Relaxed crystal structures

NbMnAs (Pnma), relaxed in r2SCAN:
{"group": "Pnma", "cell": {"a": 6.419, "b": 3.609, "c": 7.787}, "sites": [["Nb", "4c", 0.0362, 0.25, 0.6629], ["Mn", "4c", 0.1409, 0.25, 0.0619], ["As", "4c", 0.2648, 0.25, 0.3648]]}

NbMnB (Cmcm), relaxed in r2SCAN:
{"group": "Cmcm", "cell": {"a": 3.293, "b": 14.49, "c": 3.112}, "sites": [["Nb", "4c", 0, 0.413, 0.25], ["Mn", "4c", 0, 0.2028, 0.25], ["B", "4c", 0, 0.0331, 0.25]]}

NbMnAs (P4/nmm), relaxed in r2SCAN:
{"group": "P4/nmm", "origin": 2, "cell": {"a": 3.632, "c": 6.749}, "sites": [["Nb", "2c", 0.25, 0.25, 0.6402], ["Mn", "2a", 0.75, 0.25, 0], ["As", "2c", 0.25, 0.25, 0.2465]]}

NbMnAs (P-62m), relaxed in r2SCAN:
{"group": "P-62m", "cell": {"a": 6.61, "c": 3.602}, "sites": [["Nb", "3f", 0.4087, 0, 0], ["Mn", "3g", 0.7472, 0, 0.5], ["As", "1a", 0, 0, 0], ["As", "2d", "1/3", "2/3", 0.5]]}

NbFeGe (P-62m), relaxed in PBE:
{"group": "P-62m", "cell": {"a": 6.541, "c": 3.552}, "sites": [["Nb", "3f", 0.4093, 0, 0], ["Fe", "3g", 0.7475, 0, 0.5], ["Ge", "1a", 0, 0, 0], ["Ge", "2d", "1/3", "2/3", 0.5]]}
